Relaxed structures: P3221 SiO2(01-11) on P3121 BeF2(10-10)

2 cells of SiO2(01-11) on 3 of BeF2(10-10), with [2-1-10] along [0001]; the film is strained by +4.5% and +1.1% in the plane and −1.2% along its normal. The learned potential PET-MAD placed the film on the substrate, for up to three pairs of terminations. DFT then relaxed up to 6 Å on each side of the interface, with the rest of the substrate held and the rest of the film rigid, and the same atoms of each slab alone.

The interface (45 Be, 90 F, 72 O and 36 Si atoms), relaxed in r2SCAN+rVV10:
243
Lattice="0 5.0933 0 -13.8384 0 0 0 0 53.76" pbc="T T F"
F -12.696 1.489 7.396
F -8.083 1.489 7.396
F -3.471 1.489 7.396
F -11.594 4.191 7.547
F -6.981 4.191 7.547
F -2.368 4.191 7.547
Be -12.568 0.248 8.117
Be -7.955 0.248 8.117
Be -3.342 0.248 8.117
Be -10.428 3.613 8.245
Be -5.816 3.613 8.245
Be -1.203 3.613 8.245
F -9.28 4.516 8.368
F -4.667 4.516 8.368
F -0.054 4.516 8.368
F -10.427 2.386 9.082
F -5.814 2.386 9.082
F -1.202 2.386 9.082
F -12.017 0.474 9.6
F -7.404 0.474 9.6
F -2.792 0.474 9.6
Be -11.319 1.706 10.171
Be -6.707 1.706 10.171
Be -2.094 1.706 10.171
F -12.279 2.815 10.665
F -7.666 2.815 10.665
F -3.054 2.815 10.665
F -10.435 1.204 11.339
F -5.822 1.204 11.339
F -1.209 1.204 11.339
F -9.605 3.95 11.795
F -4.992 3.95 11.795
F -0.379 3.95 11.795
Be -12.789 3.393 12.004
Be -8.176 3.393 12.004
Be -3.563 3.393 12.004
Be -10.478 0.018 12.341
Be -5.865 0.018 12.341
Be -1.253 0.018 12.341
F -11.912 4.562 12.54
F -7.3 4.562 12.54
F -2.687 4.562 12.54
F -12.756 2.229 13.027
F -8.143 2.229 13.027
F -3.531 2.229 13.027
F -9.928 0.531 13.686
F -5.315 0.531 13.686
F -0.702 0.531 13.686
Be -13.642 1.698 14.173
Be -9.029 1.698 14.173
Be -4.416 1.698 14.173
F -9.928 2.864 14.66
F -5.315 2.864 14.66
F -0.702 2.864 14.66
F -12.756 1.166 15.319
F -8.143 1.166 15.319
F -3.531 1.166 15.319
F -11.912 3.927 15.806
F -7.3 3.927 15.806
F -2.687 3.927 15.806
Be -10.477 3.396 16
Be -5.864 3.396 16
Be -1.252 3.396 16
Be -12.784 0 16.341
Be -8.171 0 16.341
Be -3.558 0 16.341
F -9.606 4.562 16.535
F -4.993 4.562 16.535
F -0.38 4.562 16.535
F -10.45 2.229 17.022
F -5.837 2.229 17.022
F -1.224 2.229 17.022
F -12.234 0.531 17.681
F -7.621 0.531 17.681
F -3.008 0.531 17.681
Be -11.336 1.698 18.168
Be -6.723 1.698 18.168
Be -2.11 1.698 18.168
F -12.234 2.864 18.655
F -7.621 2.864 18.655
F -3.008 2.864 18.655
F -10.45 1.166 19.314
F -5.837 1.166 19.314
F -1.224 1.166 19.314
F -9.606 3.927 19.801
F -4.993 3.927 19.801
F -0.38 3.927 19.801
Be -12.784 3.396 19.995
Be -8.171 3.396 19.995
Be -3.558 3.396 19.995
Be -10.477 0 20.336
Be -5.864 0 20.336
Be -1.252 0 20.336
F -11.912 4.562 20.53
F -7.3 4.562 20.53
F -2.687 4.562 20.53
F -12.756 2.229 21.017
F -8.143 2.229 21.017
F -3.531 2.229 21.017
F -9.927 0.541 21.675
F -5.3 0.525 21.678
F -0.695 0.512 21.671
Be -13.577 1.623 22.174
Be -4.332 1.622 22.206
Be -9.031 1.705 22.156
F -9.891 2.922 22.583
F -0.59 2.756 22.794
F -5.188 2.707 22.94
F -12.622 0.992 23.196
F -3.341 0.968 23.195
F -8.125 1.177 23.303
F -7.143 4.039 23.936
Be -10.363 3.322 24.001
F -2.581 3.748 23.963
F -11.818 3.825 23.977
Be -1.11 3.3 24.14
Be -5.748 3.429 24.191
Be -3.38 5.019 24.34
Be -8.114 0.075 24.389
Be -12.69 5.055 24.358
F -0.306 4.558 24.546
F -9.471 4.46 24.565
F -4.838 4.595 24.606
F -10.208 1.998 24.797
F -0.968 2.2 25.218
F -5.899 2.44 25.4
F -2.834 0.555 25.624
F -12.231 0.689 25.618
F -7.668 0.753 25.745
Be -11.088 1.635 26.024
Be -1.675 1.323 26.265
Be -7.061 2.038 26.31
F -11.356 2.843 26.767
F -10.171 0.552 26.939
F -2.783 2.795 26.981
O -7.564 2.868 27.415
O -1.043 0.743 27.48
O -6.168 4.864 28.49
Si -10.175 0.288 28.56
O -4.34 1.676 28.645
O -13.094 2.29 28.641
Si -3.161 2.776 28.563
Si -7.432 3.837 28.671
Si -0.59 1.403 28.848
O -11.323 4.327 28.871
O -8.719 4.821 28.874
O -3.664 4.237 28.953
O -10.496 1.744 29.141
Si -4.819 0.24 29.236
O -1.817 2.4 29.339
Si -11.73 2.812 29.295
O -7.241 2.978 30.035
O -0.348 0.352 30.058
O -5.064 0.382 30.821
O -12.015 2.907 30.885
Si -7.498 2.774 31.622
Si -0.578 0.222 31.653
O -8.618 1.624 31.848
O -3.543 2.298 31.821
O -10.457 4.841 31.819
O -1.722 4.198 31.902
Si -4.825 1.351 32.096
Si -11.754 3.907 32.11
O -1.026 1.642 32.285
O -6.121 2.291 32.323
O -7.953 4.176 32.283
O -13.038 4.856 32.368
Si -9.078 0.225 32.517
Si -2.156 2.773 32.518
O -4.568 0.405 33.376
O -11.487 2.952 33.376
O -9.33 0.408 34.105
O -2.411 2.955 34.105
Si -4.843 0.264 34.964
Si -11.762 2.811 34.964
O -7.807 2.307 35.108
O -0.888 4.854 35.108
O -12.933 1.714 35.205
O -6.014 4.26 35.205
Si -9.096 1.362 35.383
Si -2.177 3.909 35.383
O -5.268 1.711 35.551
O -12.187 4.258 35.551
O -10.394 2.297 35.66
O -3.474 4.843 35.66
Si -13.352 0.267 35.798
Si -6.433 2.813 35.798
O -8.853 0.405 36.658
O -1.933 2.952 36.658
O -13.615 0.408 37.387
O -6.695 2.955 37.387
Si -9.127 0.264 38.245
Si -2.208 2.811 38.245
O -12.091 2.307 38.389
O -5.172 4.854 38.389
O -3.379 1.714 38.487
O -10.298 4.26 38.487
Si -13.381 1.362 38.664
Si -6.461 3.909 38.664
O -9.552 1.711 38.833
O -2.633 4.258 38.833
O -0.84 2.297 38.941
O -7.759 4.843 38.941
Si -3.798 0.267 39.08
Si -10.718 2.813 39.08
O -13.137 0.405 39.939
O -6.218 2.952 39.939
O -4.061 0.408 40.668
O -10.98 2.955 40.668
Si -13.451 0.202 41.506
O -2.574 2.395 41.521
Si -6.532 2.749 41.506
O -9.493 4.941 41.521
O -7.56 1.547 41.635
O -0.64 4.093 41.635
Si -3.725 1.349 41.912
Si -10.644 3.895 41.912
O -0.087 1.592 42.134
O -7.006 4.138 42.134
Si -8.129 0.213 42.349
Si -1.21 2.76 42.349
O -5.125 2.25 42.433
O -12.045 4.796 42.433
O -3.257 0.382 43.077
O -10.176 2.929 43.077
O -8.5 0.401 43.874
O -1.581 2.948 43.874
Si -12.289 0.014 44.343
Si -5.37 2.56 44.343
O -6.929 2.373 44.421
O -0.01 4.919 44.421
O -11.76 1.489 44.524
O -4.841 4.036 44.524
Si -3.698 0.09 44.626
Si -10.617 2.637 44.626
O -4.431 1.479 45.038
O -11.35 4.026 45.038
Si -8.004 1.306 45.203
Si -1.085 3.853 45.203
O -9.353 2.232 45.484
O -2.434 4.779 45.484
O -7.366 0.519 46.352
O -0.447 3.066 46.352

The strained slab of P3221 SiO2(01-11) alone (72 O and 36 Si atoms), relaxed in r2SCAN+rVV10:
108
Lattice="0 5.0933 0 -13.8384 0 0 0 0 32" pbc="T T F"
O -8.307 3.3 6.707
O -1.845 1.913 6.86
O -13.174 2.395 7.652
O -3.604 4.162 7.739
O -6.169 4.842 7.654
Si -3.012 2.665 7.821
O -4.248 1.64 7.854
Si -7.54 3.941 7.855
Si -0.784 1.831 8.119
O -11.047 3.98 8.051
Si -4.748 0.14 8.244
O -10.787 1.398 8.461
Si -11.806 2.627 8.461
O -8.563 5.021 8.745
Si -10.121 5.084 8.729
O -1.839 2.725 9.027
O -0.466 0.522 9.068
O -7.137 2.938 9.139
O -4.835 0.226 9.879
O -12.231 2.849 10.01
O -10.408 4.753 10.642
Si -0.598 0.34 10.697
Si -7.451 2.704 10.665
O -8.659 1.614 10.937
O -3.568 2.343 10.917
Si -4.776 1.282 11.097
O -1.696 4.332 11.089
Si -11.826 3.883 11.15
O -12.975 4.985 11.324
O -0.96 1.752 11.381
O -6.136 2.119 11.382
O -7.947 4.073 11.427
Si -2.16 2.843 11.538
Si -8.989 0.179 11.567
O -4.567 0.395 12.412
O -11.486 2.942 12.412
O -9.329 0.398 13.141
O -2.41 2.944 13.141
Si -4.842 0.254 13.999
Si -11.761 2.8 13.999
O -7.806 2.297 14.144
O -0.886 4.843 14.144
O -12.932 1.704 14.241
O -6.012 4.25 14.241
Si -9.095 1.352 14.418
Si -2.176 3.899 14.418
O -5.266 1.701 14.587
O -12.186 4.248 14.587
O -10.392 2.287 14.695
O -3.473 4.833 14.695
Si -13.351 0.257 14.834
Si -6.432 2.803 14.834
O -8.851 0.395 15.693
O -1.932 2.942 15.693
O -13.613 0.398 16.422
O -6.694 2.944 16.422
Si -9.126 0.254 17.28
Si -2.207 2.8 17.28
O -12.09 2.297 17.425
O -5.171 4.843 17.425
O -3.378 1.704 17.522
O -10.297 4.25 17.522
Si -13.379 1.352 17.7
Si -6.46 3.899 17.7
O -9.551 1.701 17.868
O -2.632 4.248 17.868
O -0.838 2.287 17.977
O -7.758 4.833 17.977
Si -3.797 0.257 18.115
Si -10.716 2.803 18.115
O -13.136 0.395 18.975
O -6.217 2.942 18.975
O -4.06 0.398 19.704
O -10.979 2.944 19.704
Si -13.45 0.192 20.542
Si -6.531 2.739 20.542
O -2.572 2.384 20.556
O -9.492 4.931 20.556
O -7.559 1.537 20.671
O -0.639 4.083 20.671
Si -3.724 1.338 20.947
Si -10.643 3.885 20.947
O -0.086 1.582 21.169
O -7.005 4.128 21.169
Si -8.128 0.203 21.384
Si -1.209 2.75 21.384
O -5.124 2.239 21.468
O -12.043 4.786 21.468
O -3.255 0.372 22.112
O -10.175 2.919 22.112
O -8.499 0.391 22.91
O -1.58 2.938 22.91
Si -12.288 0.003 23.379
Si -5.369 2.55 23.379
O -6.928 2.362 23.456
O -0.009 4.909 23.456
O -11.759 1.479 23.56
O -4.84 4.026 23.56
Si -3.697 0.08 23.662
Si -10.616 2.627 23.662
O -4.43 1.469 24.073
O -11.349 4.016 24.073
Si -8.003 1.296 24.238
Si -1.083 3.842 24.238
O -9.352 2.222 24.52
O -2.433 4.769 24.52
O -7.365 0.509 25.388
O -0.446 3.056 25.388

The interface (45 Be, 90 F, 72 O and 36 Si atoms), relaxed in r2SCAN+rVV10:
243
Lattice="0 5.0933 0 -13.8384 0 0 0 0 53.76" pbc="T T F"
F -9.889 0.493 7.212
F -5.277 0.493 7.212
F -0.664 0.493 7.212
Be -9.319 1.45 8.064
Be -4.707 1.45 8.064
Be -0.094 1.45 8.064
F -9.915 2.797 8.395
F -5.302 2.797 8.395
F -0.689 2.797 8.395
F -12.758 1.13 8.982
F -8.145 1.13 8.982
F -3.532 1.13 8.982
F -11.87 3.918 9.536
F -7.257 3.918 9.536
F -2.644 3.918 9.536
Be -10.44 3.399 9.72
Be -5.827 3.399 9.72
Be -1.214 3.399 9.72
Be -12.736 5.08 10.038
Be -8.124 5.08 10.038
Be -3.511 5.08 10.038
F -9.565 4.565 10.232
F -4.952 4.565 10.232
F -0.339 4.565 10.232
F -10.411 2.254 10.773
F -5.798 2.254 10.773
F -1.186 2.254 10.773
F -12.208 0.557 11.366
F -7.595 0.557 11.366
F -2.982 0.557 11.366
Be -11.322 1.712 11.9
Be -6.709 1.712 11.9
Be -2.096 1.712 11.9
F -12.234 2.866 12.388
F -7.622 2.866 12.388
F -3.009 2.866 12.388
F -10.45 1.166 13.051
F -5.837 1.166 13.051
F -1.224 1.166 13.051
F -9.606 3.927 13.538
F -4.993 3.927 13.538
F -0.38 3.927 13.538
Be -12.784 3.396 13.732
Be -8.171 3.396 13.732
Be -3.558 3.396 13.732
Be -10.477 0 14.073
Be -5.864 0 14.073
Be -1.252 0 14.073
F -11.912 4.562 14.267
F -7.3 4.562 14.267
F -2.687 4.562 14.267
F -12.756 2.229 14.754
F -8.143 2.229 14.754
F -3.531 2.229 14.754
F -9.928 0.531 15.413
F -5.315 0.531 15.413
F -0.702 0.531 15.413
Be -13.642 1.698 15.9
Be -9.029 1.698 15.9
Be -4.416 1.698 15.9
F -9.928 2.864 16.387
F -5.315 2.864 16.387
F -0.702 2.864 16.387
F -12.756 1.166 17.046
F -8.143 1.166 17.046
F -3.531 1.166 17.046
F -11.912 3.927 17.533
F -7.3 3.927 17.533
F -2.687 3.927 17.533
Be -10.477 3.396 17.727
Be -5.864 3.396 17.727
Be -1.252 3.396 17.727
Be -12.784 0 18.067
Be -8.171 0 18.067
Be -3.558 0 18.067
F -9.606 4.562 18.262
F -4.993 4.562 18.262
F -0.38 4.562 18.262
F -10.45 2.229 18.749
F -5.837 2.229 18.749
F -1.224 2.229 18.749
F -12.234 0.531 19.407
F -7.621 0.531 19.407
F -3.008 0.531 19.407
Be -11.336 1.698 19.895
Be -6.723 1.698 19.895
Be -2.11 1.698 19.895
F -12.234 2.864 20.382
F -7.621 2.864 20.382
F -3.008 2.864 20.382
F -10.45 1.166 21.041
F -5.837 1.166 21.041
F -1.224 1.166 21.041
F -5.008 3.892 21.472
F -0.379 3.917 21.508
F -9.591 3.964 21.512
Be -12.793 3.373 21.726
Be -8.165 3.432 21.717
Be -3.563 3.39 21.719
Be -5.81 5.08 22.037
Be -1.26 5.076 22.043
Be -10.488 0.011 22.062
F -2.711 4.577 22.21
F -11.896 4.529 22.276
F -7.268 4.579 22.264
F -12.742 2.175 22.695
F -3.544 2.273 22.788
F -8.22 2.354 22.851
F -5.175 0.444 23.361
F -9.892 0.53 23.413
F -0.732 0.497 23.376
Be -13.651 1.645 23.851
Be -8.983 1.645 23.98
Be -4.269 1.573 23.957
F -0.662 2.849 24.27
F -5.296 2.59 24.601
F -7.868 0.904 24.864
F -12.677 0.951 24.856
F -9.734 2.573 24.939
F -3.28 1.091 25.013
F -2.672 3.789 25.625
Be -1.224 3.149 25.738
F -11.808 3.728 25.66
Be -8.214 4.812 25.67
Be -5.692 3.466 25.751
F -7.252 3.689 25.767
F -5.016 4.774 25.925
Be -12.803 4.899 25.854
Be -3.384 5.089 26.144
Be -10.415 3.288 26.215
F -0.328 4.394 26.19
F -9.567 4.702 26.199
F -0.997 1.962 26.541
F -12.206 0.493 27.224
F -5.437 2.67 27.169
O -3.252 0.282 27.635
O -10.264 2.679 27.594
O -8.508 1.03 28.666
Si -12.479 0.523 28.835
Si -5.564 3.063 28.778
O -1.604 3.598 28.763
O -6.66 4.248 28.772
Si -9.858 1.938 28.919
Si -2.91 4.547 28.92
O -13.621 1.61 29.024
O -12.906 4.135 29.235
O -4.147 3.504 29.311
O -11.046 0.916 29.422
O -6.064 1.68 29.39
Si -7.206 0.531 29.464
Si -0.283 3.076 29.482
O -2.709 0.387 30.238
O -9.573 2.899 30.212
O -7.538 0.28 31.012
O -0.562 2.956 31.066
Si -2.962 0.523 31.819
Si -9.877 3.053 31.8
O -12.857 0.983 31.994
O -5.928 3.538 31.995
O -11.01 4.188 32.042
O -4.105 1.646 32.064
Si -0.304 1.934 32.282
Si -7.231 4.45 32.298
O -10.344 1.643 32.437
O -1.592 0.995 32.546
O -3.418 4.203 32.461
O -8.513 3.502 32.562
Si -11.468 0.507 32.684
Si -4.539 3.064 32.692
O -6.953 0.337 33.55
O -0.034 2.884 33.55
O -11.715 0.334 34.279
O -4.796 2.881 34.279
Si -7.228 0.478 35.137
Si -0.309 3.025 35.137
O -3.273 0.982 35.282
O -10.192 3.529 35.282
O -8.399 1.575 35.379
O -1.479 4.122 35.379
Si -4.562 1.927 35.556
Si -11.481 4.473 35.556
O -0.733 1.578 35.725
O -7.653 4.124 35.725
O -5.859 0.992 35.834
O -12.778 3.539 35.834
Si -1.899 0.476 35.972
Si -8.818 3.022 35.972
O -11.238 0.337 36.831
O -4.318 2.884 36.831
O -2.161 0.334 37.56
O -9.08 2.881 37.56
Si -11.512 0.478 38.419
Si -4.593 3.025 38.419
O -7.557 0.982 38.563
O -0.638 3.529 38.563
O -12.683 1.575 38.66
O -5.764 4.122 38.66
Si -8.846 1.927 38.838
Si -1.927 4.473 38.838
O -5.018 1.578 39.006
O -11.937 4.124 39.006
O -10.144 0.992 39.115
O -3.224 3.539 39.115
Si -6.183 0.476 39.253
Si -13.102 3.022 39.253
O -1.684 0.337 40.113
O -8.603 2.884 40.113
O -6.446 0.334 40.842
O -13.365 2.881 40.842
Si -1.998 0.54 41.68
O -11.878 0.894 41.695
Si -8.917 3.087 41.68
O -4.959 3.441 41.695
O -3.025 1.742 41.809
O -9.945 4.289 41.809
Si -13.029 1.94 42.086
Si -6.11 4.487 42.086
O -9.391 1.697 42.307
O -2.472 4.244 42.307
Si -10.514 0.529 42.522
Si -3.595 3.076 42.522
O -0.591 1.04 42.607
O -7.51 3.586 42.607
O -5.642 0.36 43.25
O -12.561 2.907 43.25
O -10.885 0.341 44.048
O -3.966 2.888 44.048
Si -0.836 0.729 44.517
Si -7.755 3.276 44.517
O -2.395 0.916 44.594
O -9.314 3.463 44.594
O -7.226 1.8 44.698
O -0.307 4.346 44.698
Si -6.083 0.652 44.8
Si -13.002 3.199 44.8
O -13.735 1.81 45.211
O -6.816 4.357 45.211
Si -3.47 1.983 45.376
Si -10.389 4.53 45.376
O -4.819 1.057 45.658
O -11.738 3.604 45.658
O -9.751 0.223 46.526
O -2.832 2.77 46.526
